Relaxed structures: P63mc CdS(10-10) on R-3m SrCN2(11-20)

5 cells of CdS(10-10) on 4 of SrCN2(11-20), with [2-423] along [1-10-1]; the film is strained by +3.4% and −4.8% in the plane and +0.8% along its normal. The learned potential PET-MAD placed the film on the substrate, for up to three pairs of terminations. DFT then relaxed up to 6 Å on each side of the interface, with the rest of the substrate held and the rest of the film rigid, and the same atoms of each slab alone.

The interface (40 C, 60 Cd, 80 N, 60 S and 40 Sr atoms), relaxed in r2SCAN+rVV10:
280
Lattice="11.066 0 0 5.42 12.4723 0 0 0 53.76" pbc="T T F"
C 2.785 0.012 7.118
C 8.318 0.012 7.118
N 3.799 0.703 7.126
N 9.332 0.703 7.126
N 4.482 5.555 7.147
N 10.015 5.555 7.147
C 5.495 6.248 7.118
C 11.028 6.248 7.118
N 6.509 6.94 7.126
N 12.042 6.94 7.126
N 7.192 11.791 7.147
N 12.725 11.791 7.147
Sr 4.147 3.13 7.207
Sr 9.68 3.13 7.207
Sr 6.857 9.366 7.207
Sr 12.39 9.366 7.207
Sr 0.011 0.004 8.928
Sr 5.544 0.004 8.928
Sr 2.721 6.241 8.928
Sr 8.254 6.241 8.928
N 5.788 2.61 9.04
N 11.32 2.61 9.04
C 1.369 3.121 9.034
C 6.902 3.121 9.034
N 2.483 3.634 9.018
N 8.016 3.634 9.018
N 8.498 8.847 9.04
N 14.03 8.847 9.04
C 4.079 9.357 9.034
C 9.612 9.357 9.034
N 5.193 9.87 9.018
N 10.726 9.87 9.018
C 2.769 0 10.976
C 8.302 0 10.976
N 3.892 0.503 10.975
N 9.425 0.503 10.975
Sr 4.124 3.118 11.027
Sr 9.658 3.118 11.027
N 4.357 5.734 10.987
N 9.89 5.734 10.987
C 5.48 6.236 10.976
C 11.012 6.236 10.976
N 6.602 6.739 10.975
N 12.135 6.739 10.975
Sr 6.835 9.355 11.027
Sr 12.367 9.355 11.027
N 7.067 11.97 10.987
N 12.6 11.97 10.987
Sr 0 0 12.98
Sr 5.533 0 12.98
N 5.765 2.61 12.98
N 11.298 2.61 12.98
C 1.355 3.118 12.98
C 6.888 3.118 12.98
N 2.478 3.626 12.98
N 8.011 3.626 12.98
Sr 2.71 6.236 12.98
Sr 8.243 6.236 12.98
N 8.475 8.846 12.98
N 14.008 8.846 12.98
C 4.065 9.354 12.98
C 9.598 9.354 12.98
N 5.188 9.863 12.98
N 10.721 9.863 12.98
C 2.767 0 14.956
C 8.3 0 14.956
N 3.889 0.508 14.956
N 9.422 0.508 14.956
Sr 4.122 3.118 14.956
Sr 9.655 3.118 14.956
N 4.354 5.728 14.956
N 9.887 5.728 14.956
C 5.476 6.236 14.956
C 11.009 6.236 14.956
N 6.599 6.744 14.956
N 12.132 6.744 14.956
Sr 6.832 9.354 14.956
Sr 12.364 9.354 14.956
N 7.064 11.964 14.956
N 12.597 11.964 14.956
Sr 0 0 16.932
Sr 5.533 0 16.932
N 5.765 2.61 16.932
N 11.298 2.61 16.932
C 1.355 3.118 16.932
C 6.888 3.118 16.932
N 2.478 3.626 16.932
N 8.011 3.626 16.932
Sr 2.71 6.236 16.932
Sr 8.243 6.236 16.932
N 8.475 8.846 16.932
N 14.008 8.846 16.932
C 4.065 9.354 16.932
C 9.598 9.354 16.932
N 5.188 9.863 16.932
N 10.721 9.863 16.932
C 2.767 0 18.908
C 8.3 0 18.908
N 3.889 0.508 18.908
N 9.422 0.508 18.908
Sr 4.122 3.118 18.908
Sr 9.655 3.118 18.908
N 4.354 5.728 18.908
N 9.887 5.728 18.908
C 5.476 6.236 18.908
C 11.009 6.236 18.908
N 6.599 6.744 18.908
N 12.132 6.744 18.908
Sr 6.832 9.354 18.908
Sr 12.364 9.354 18.908
N 7.064 11.964 18.908
N 12.597 11.964 18.908
N 11.296 2.518 20.776
C 12.386 3.085 20.816
Sr 8.27 6.234 20.849
N 14.024 8.869 20.844
C 9.616 9.397 20.834
N 10.707 9.96 20.778
Sr 5.583 0.093 20.88
N 8 3.61 20.888
N 2.413 3.653 20.855
Sr 13.757 6.251 20.87
N 8.523 8.832 20.889
C 4.105 9.313 20.929
Sr 5.384 12.384 20.909
N 5.703 2.723 21.006
C 6.85 3.168 20.951
N 5.25 9.76 21.006
N 3.856 0.537 22.731
Sr 9.727 3 22.808
C 5.454 6.233 22.822
N 6.566 6.757 22.798
Sr 12.285 9.448 22.781
N 7.08 11.916 22.812
C 8.177 12.462 22.758
Sr 3.892 3.103 22.944
N 9.95 5.615 22.877
N 4.343 5.706 22.868
C 11.019 6.228 22.903
N 12.087 6.841 22.911
Sr 7.034 9.353 22.985
N 12.565 12.058 23.023
N 9.469 0.41 23.065
C 13.727 12.47 23.052
N 12.101 2.545 23.912
N 14.414 9.134 24.142
N 9.978 9.863 24.051
N 7.624 3.26 24.316
C 1.516 3.459 24.554
Sr 8.039 5.744 24.584
C 4.355 9.652 24.562
C 6.561 2.82 24.686
Sr 13.947 6.684 24.706
C 9.442 8.957 24.665
Sr 10.626 12.225 24.754
Sr 0.325 0.261 24.855
N 5.439 2.356 25
N 5.421 10.162 24.984
N 2.087 4.376 25.167
N 8.805 8.042 25.207
S 2.884 0.428 26.849
Cd 4.579 2.405 27.042
S 10.515 2.67 26.985
Cd 5.619 9.581 27.144
S 11.675 10.434 27.078
Cd 12.248 4.483 27.242
S 3.91 7.752 27.259
S 7.348 5.493 27.379
Cd 8.974 7.478 27.381
Cd 13.306 12.1 27.873
Cd 8.58 3.522 28.345
S 11.193 6.596 28.269
Cd 9.546 11.197 28.307
Cd 0.899 1.125 28.375
S 6.725 1.739 28.404
S 3.428 4.121 28.431
Cd 12.86 8.535 28.356
S 15.665 11.633 28.37
Cd 5.167 5.993 28.502
S 7.762 9.376 28.462
Cd 10.723 6.058 30.742
Cd 6.322 1.077 30.818
S 1.279 1.68 30.784
Cd 2.997 3.543 30.838
S 9.015 4.177 30.783
Cd 7.384 8.557 30.809
S 13.37 9.185 30.765
Cd 15.124 11.032 30.806
S 10.033 11.673 30.759
S 5.672 6.701 30.864
S 8.485 0.451 32.001
Cd 10.206 2.314 31.991
S 5.143 2.945 32.001
Cd 6.864 4.808 31.991
S 12.866 5.44 32.001
Cd 3.521 7.303 31.991
S 9.524 7.934 32.001
Cd 11.245 9.797 31.991
S 6.181 10.429 32.001
Cd 7.903 12.292 31.991
S 2.952 0.45 34.4
Cd 4.673 2.315 34.41
S 10.676 2.944 34.4
Cd 12.396 4.809 34.41
S 7.333 5.439 34.4
Cd 9.054 7.304 34.41
S 3.991 7.933 34.4
Cd 5.711 9.798 34.41
S 11.715 10.428 34.4
Cd 13.435 12.293 34.41
Cd 0.811 1.066 35.611
S 6.814 1.698 35.621
Cd 8.535 3.561 35.611
S 3.471 4.192 35.621
Cd 5.193 6.055 35.611
S 11.195 6.687 35.621
Cd 12.916 8.55 35.611
S 7.853 9.181 35.621
Cd 9.574 11.044 35.611
S 15.576 11.676 35.621
Cd 6.344 1.067 38.03
S 1.281 1.697 38.02
Cd 3.001 3.562 38.03
S 9.005 4.192 38.02
Cd 10.725 6.056 38.03
S 5.662 6.686 38.02
Cd 7.383 8.551 38.03
S 13.386 9.181 38.02
Cd 15.106 11.045 38.03
S 10.043 11.675 38.02
S 8.485 0.451 39.241
Cd 10.206 2.314 39.231
S 5.143 2.945 39.241
Cd 6.864 4.808 39.231
S 12.866 5.44 39.241
Cd 3.521 7.303 39.231
S 9.524 7.934 39.241
Cd 11.245 9.797 39.231
S 6.181 10.429 39.241
Cd 7.903 12.292 39.231
S 2.952 0.45 41.641
S 10.676 2.944 41.641
S 7.333 5.439 41.641
S 3.991 7.933 41.641
S 11.715 10.428 41.641
Cd 4.673 2.315 41.65
Cd 12.396 4.809 41.65
Cd 9.054 7.304 41.65
Cd 5.711 9.798 41.65
Cd 13.435 12.293 41.65
Cd 0.777 1.023 42.772
Cd 8.501 3.517 42.772
Cd 5.158 6.012 42.772
Cd 12.882 8.506 42.772
Cd 9.539 11.001 42.772
S 6.785 1.657 42.898
S 3.443 4.151 42.898
S 11.167 6.646 42.898
S 7.824 9.14 42.898
S 15.548 11.635 42.898
S 1.237 1.671 45.192
S 8.96 4.166 45.192
S 5.618 6.66 45.192
S 13.341 9.155 45.192
S 9.999 11.649 45.192
Cd 6.371 1.035 45.38
Cd 3.028 3.53 45.38
Cd 10.752 6.024 45.38
Cd 7.41 8.519 45.38
Cd 15.133 11.013 45.38
Cd 9.928 1.969 45.866
Cd 6.585 4.464 45.866
Cd 3.243 6.958 45.866
Cd 10.966 9.453 45.866
Cd 7.624 11.947 45.866
S 8.398 0.277 46.636
S 5.055 2.771 46.636
S 12.779 5.266 46.636
S 9.437 7.76 46.636
S 6.094 10.255 46.636

The strained slab of P63mc CdS(10-10) alone (60 Cd and 60 S atoms), relaxed in r2SCAN+rVV10:
120
Lattice="11.066 0 0 5.42 12.4723 0 0 0 33.6" pbc="T T F"
S 2.866 0.281 6.985
S 10.59 2.776 6.985
S 7.247 5.271 6.985
S 3.905 7.765 6.985
S 11.628 10.259 6.985
Cd 4.394 1.974 7.756
Cd 12.118 4.468 7.756
Cd 8.776 6.963 7.756
Cd 5.433 9.457 7.756
Cd 13.157 11.952 7.756
Cd 0.836 1.035 8.239
Cd 8.559 3.53 8.239
Cd 5.217 6.024 8.239
Cd 12.94 8.519 8.239
Cd 9.598 11.013 8.239
S 6.768 1.673 8.427
S 3.426 4.167 8.427
S 11.149 6.661 8.427
S 7.807 9.156 8.427
S 15.53 11.65 8.427
S 1.248 1.653 10.728
S 8.972 4.147 10.728
S 5.63 6.641 10.728
S 13.353 9.136 10.728
S 10.011 11.63 10.728
Cd 6.305 1.02 10.846
Cd 2.963 3.514 10.846
Cd 10.686 6.009 10.846
Cd 7.344 8.503 10.846
Cd 15.068 10.998 10.846
S 8.48 0.446 11.98
Cd 10.201 2.309 11.97
S 5.138 2.941 11.98
Cd 6.859 4.804 11.97
S 12.861 5.435 11.98
Cd 3.516 7.298 11.97
S 9.519 7.93 11.98
Cd 11.24 9.792 11.97
S 6.176 10.424 11.98
Cd 7.897 12.287 11.97
S 2.947 0.445 14.38
Cd 4.667 2.31 14.389
S 10.671 2.94 14.38
Cd 12.391 4.804 14.389
S 7.328 5.434 14.38
Cd 9.049 7.299 14.389
S 3.986 7.929 14.38
Cd 5.706 9.793 14.389
S 11.709 10.423 14.38
Cd 13.43 12.288 14.389
Cd 0.806 1.062 15.591
S 6.809 1.694 15.6
Cd 8.53 3.556 15.591
S 3.466 4.188 15.6
Cd 5.188 6.051 15.591
S 11.19 6.682 15.6
Cd 12.911 8.545 15.591
S 7.848 9.177 15.6
Cd 9.569 11.04 15.591
S 15.571 11.671 15.6
Cd 6.339 1.063 18.009
S 1.276 1.692 18
Cd 2.996 3.557 18.009
S 8.999 4.187 18
Cd 10.72 6.052 18.009
S 5.657 6.681 18
Cd 7.377 8.546 18.009
S 13.381 9.176 18
Cd 15.101 11.041 18.009
S 10.038 11.67 18
S 8.48 0.446 19.221
Cd 10.201 2.309 19.211
S 5.138 2.941 19.221
Cd 6.859 4.804 19.211
S 12.861 5.435 19.221
Cd 3.516 7.298 19.211
S 9.519 7.93 19.221
Cd 11.24 9.792 19.211
S 6.176 10.424 19.221
Cd 7.897 12.287 19.211
S 2.947 0.445 21.62
Cd 4.667 2.31 21.63
S 10.671 2.94 21.62
Cd 12.391 4.804 21.63
S 7.328 5.434 21.62
Cd 9.049 7.299 21.63
S 3.986 7.929 21.62
Cd 5.706 9.793 21.63
S 11.709 10.423 21.62
Cd 13.43 12.288 21.63
Cd 0.772 1.018 22.751
Cd 8.495 3.513 22.751
Cd 5.153 6.007 22.751
Cd 12.877 8.502 22.751
Cd 9.534 10.996 22.751
S 6.78 1.652 22.877
S 3.438 4.147 22.877
S 11.162 6.641 22.877
S 7.819 9.136 22.877
S 15.543 11.63 22.877
S 1.232 1.667 25.171
S 8.955 4.161 25.171
S 5.613 6.656 25.171
S 13.336 9.15 25.171
S 9.994 11.645 25.171
Cd 6.366 1.03 25.359
Cd 3.023 3.525 25.359
Cd 10.747 6.019 25.359
Cd 7.404 8.514 25.359
Cd 15.128 11.008 25.359
Cd 9.922 1.965 25.845
Cd 6.58 4.459 25.845
Cd 3.238 6.953 25.845
Cd 10.961 9.448 25.845
Cd 7.619 11.942 25.845
S 8.393 0.272 26.615
S 5.05 2.767 26.615
S 12.774 5.261 26.615
S 9.431 7.756 26.615
S 6.089 10.25 26.615
